Relaxed surfaces of SiZrF2Ca (P3m1)

Miller indices refer to the conventional cell with roughly a = 3.9 Å, c = 6.5 Å. A slab's termination, or an adsorbate's site, needn't be the most stable one. Unless it was free, the lattice is the bulk crystal's, which may come from another functional.

A (0001) slab (4 Ca, 8 F, 4 Si and 4 Zr atoms), relaxed in r2SCAN with the first 8 atoms held:
20
Lattice="3.8923 0 0 0 6.7416 0 0 0 26.9336" pbc="T T F"
Zr 0 2.247 11.862
Zr 1.946 5.618 11.862
F 1.946 1.124 12.822
F 0 4.494 12.822
F 0 2.247 14.112
F 1.946 5.618 14.112
Ca 1.946 1.124 15.113
Ca 0 4.494 15.113
F 0 2.247 7.625
F 1.946 5.618 7.625
Ca 1.946 1.124 8.439
Ca 0 4.494 8.439
Si 0 0 10.442
Si 1.946 3.371 10.442
Si 1.759 3.347 17.097
Si 0.187 6.717 17.097
Zr 3.534 2.285 18.514
Zr 2.305 5.656 18.514
F 2.47 0.817 19.727
F 3.368 4.188 19.727

A (11-20) slab (6 Ca, 12 F, 6 Si and 6 Zr atoms), relaxed in r2SCAN with the first 10 atoms held:
30
Lattice="6.6016 0 0 0 6.7416 0 0 0 24.7507" pbc="T T F"
Zr 1.406 1.124 11.402
F 3.656 1.124 11.402
Si 6.587 3.371 11.402
F 2.367 5.618 11.402
Ca 4.658 5.618 11.402
Si 6.587 0 13.348
F 2.367 2.247 13.348
Ca 4.658 2.247 13.348
Zr 1.406 4.494 13.348
F 3.656 4.494 13.348
F 1.297 0.349 6.092
Si 0.167 3.546 7.335
Ca 4.851 5.745 7.437
F 3.625 0.911 7.703
Zr 1.486 1.384 7.716
F 3.589 4.755 9.135
Ca 4.789 2.316 9.271
Si 0.046 0.042 9.421
Zr 1.379 4.443 9.432
F 2.485 2.4 9.462
Zr 1.379 1.072 15.319
Si 0.046 3.413 15.33
F 2.485 5.771 15.289
Ca 4.789 5.687 15.479
F 3.589 1.385 15.616
F 3.625 4.282 17.048
Zr 1.486 4.755 17.034
Ca 4.851 2.374 17.313
Si 0.167 0.175 17.416
F 1.297 3.72 18.659

A (01-11) slab (5 Ca, 10 F, 5 Si and 5 Zr atoms), relaxed in r2SCAN with the first 7 atoms held:
25
Lattice="3.8923 0 0 -1.9461 7.4124 0 0 0 28.6156" pbc="T T F"
F 1.946 4.663 12.099
F 1.946 6.833 13.514
Ca 1.946 0.824 14.059
Si 0 3.053 14.183
Zr 1.946 4.829 14.537
F 0 6.195 15.101
F 1.946 0.954 16.516
F 1.95 3.7 7.595
Si 0.004 0.003 7.991
Ca 0.004 5.101 7.974
Zr 1.95 1.746 8.598
F 0.003 3.136 9.193
F 0.002 5.303 10.477
Ca 1.949 6.688 10.957
Si 1.95 1.508 11.24
Zr 0.005 3.285 11.479
Ca -0.044 2.408 16.967
Si 1.925 4.605 17.238
Zr -0.013 6.335 17.51
F 0.052 0.37 18.09
F -0.286 2.549 19.365
Ca 1.812 3.838 20.091
Zr 0.129 0.483 20.191
Si 0.066 6.199 20.334
F 1.044 1.967 21.353

A (01-12) slab (6 Ca, 12 F, 6 Si and 6 Zr atoms), relaxed in r2SCAN with the first 10 atoms held:
30
Lattice="3.8923 0 0 0 9.4356 0 0 0 27.6331" pbc="T T F"
Zr 1.946 6.603 12.227
F 0 8.078 12.327
Si 0 4.807 12.456
F 0 1.15 12.978
Ca 1.946 2.654 13.048
Zr 0 9.012 14.585
F 1.946 1.051 14.685
Si 1.946 7.215 14.814
F 1.946 3.559 15.336
Ca 0 5.063 15.406
Si 0.128 0.038 7.594
F 3.299 3.614 7.607
Zr 2.193 1.795 7.736
Ca 2.021 7.302 8.327
F 0.062 6.02 8.43
Zr 3.834 4.26 9.782
F 1.977 5.657 9.99
Si 1.909 2.446 10.208
Ca 0.014 0.245 10.642
F 1.955 8.155 10.601
Zr 1.952 1.896 16.903
F 0.075 3.427 17.033
Si 3.888 0.141 17.201
F 3.633 5.902 17.575
Ca 1.856 7.415 17.987
Zr 0.148 4.228 18.998
Si 2.068 2.686 19.648
F 0.801 5.993 19.787
Ca 0.081 0.399 20.023
F 2.026 8.64 20.038
